Relaxed surfaces of MgWMoN4 (P2/m)

Miller indices refer to the conventional cell with roughly a = 5.0 Å, b = 2.9 Å, c = 9.3 Å, beta = 100.4°. A slab's termination, or an adsorbate's site, needn't be the most stable one. Unless it was free, the lattice is the bulk crystal's, which may come from another functional.

A (001) slab (4 Mg, 4 Mo, 16 N and 4 W atoms), relaxed in r2SCAN:
28
Lattice="2.9131 0 0 0 5.0459 0 0 0 31.6154" pbc="T T F"
N 0 1.753 7.479
N 1.457 4.31 7.47
W 0 0.022 8.54
Mo 1.457 2.539 8.555
N 0 1.678 9.901
N 1.457 4.216 9.904
Mg 1.457 0.841 11.233
Mg 0 3.367 11.235
N 0 0.012 12.587
N 1.457 2.512 12.589
W 0 1.677 13.868
Mo 1.457 4.211 13.87
N 0 0.012 15.115
N 1.457 2.513 15.11
N 1.457 2.533 16.505
N 0 5.034 16.501
Mo 1.457 0.835 17.746
W 0 3.369 17.747
N 1.457 2.534 19.026
N 0 5.034 19.028
Mg 0 1.678 20.381
Mg 1.457 4.205 20.383
N 1.457 0.83 21.711
N 0 3.368 21.714
Mo 1.457 2.507 23.061
W 0 5.024 23.075
N 1.457 0.736 24.145
N 0 3.292 24.137

A (101) slab (12 Mg, 12 Mo, 48 N and 12 W atoms), relaxed in r2SCAN:
84
Lattice="2.9131 0 0 0 22.6834 0 0 0 26.9258" pbc="T T F"
Mg 1.457 3.477 7.17
N 0 2.025 7.44
N 0 13.256 7.492
Mo 1.457 0.549 7.846
Mo 1.457 11.973 7.811
N 1.457 21.227 8.048
N 1.457 9.942 8.058
Mg 0 5.777 9.214
N 1.457 7.373 9.156
W 0 8.909 9.19
N 0 11.823 9.238
Mg 0 17.017 9.244
N 1.457 18.686 9.16
W 0 20.207 9.209
N 0 0.451 9.253
N 1.457 3.97 9.336
N 1.457 15.363 9.419
W 0 13.853 9.547
W 0 2.45 9.599
N 0 10.765 10.059
N 0 22.072 10.076
N 1.457 2.012 11.044
N 1.457 13.381 11.003
Mg 1.457 7.168 11.319
N 0 8.719 11.3
Mg 1.457 18.472 11.336
N 0 20.043 11.326
N 0 5.553 11.437
Mo 1.457 10.26 11.371
Mo 1.457 21.577 11.392
N 0 16.905 11.47
Mo 1.457 4.025 11.561
Mo 1.457 15.373 11.583
N 1.457 0.928 11.941
N 1.457 12.296 11.903
N 0 3.54 13.027
N 0 14.88 13.029
W 0 11.803 13.338
W 0 0.445 13.37
N 1.457 7.074 13.439
Mg 0 8.683 13.454
N 1.457 10.265 13.456
N 1.457 18.406 13.47
Mg 0 19.987 13.472
N 1.457 21.597 13.487
W 0 5.543 13.556
W 0 16.868 13.587
N 0 2.447 13.899
N 0 13.79 13.897
N 1.457 5.059 14.985
N 1.457 16.375 15.023
Mo 1.457 13.298 15.343
Mo 1.457 1.962 15.365
N 0 0.434 15.489
Mo 1.457 7.094 15.534
N 0 11.766 15.455
N 0 8.628 15.6
Mg 1.457 10.199 15.59
Mo 1.457 18.411 15.555
N 0 19.951 15.626
Mg 1.457 21.503 15.607
N 1.457 3.975 15.882
N 1.457 15.29 15.923
N 0 6.599 16.85
N 0 17.906 16.867
W 0 3.538 17.326
W 0 14.817 17.379
N 1.457 13.308 17.507
N 1.457 2.018 17.59
Mg 0 0.211 17.712
N 0 5.536 17.672
W 0 8.464 17.717
Mg 0 11.654 17.682
N 0 16.848 17.688
W 0 19.761 17.736
N 1.457 9.984 17.766
N 1.457 21.298 17.77
N 1.457 7.444 18.878
N 1.457 18.729 18.868
Mo 1.457 5.438 19.08
Mo 1.457 16.697 19.115
N 0 15.415 19.434
N 0 3.962 19.486
Mg 1.457 2.511 19.756
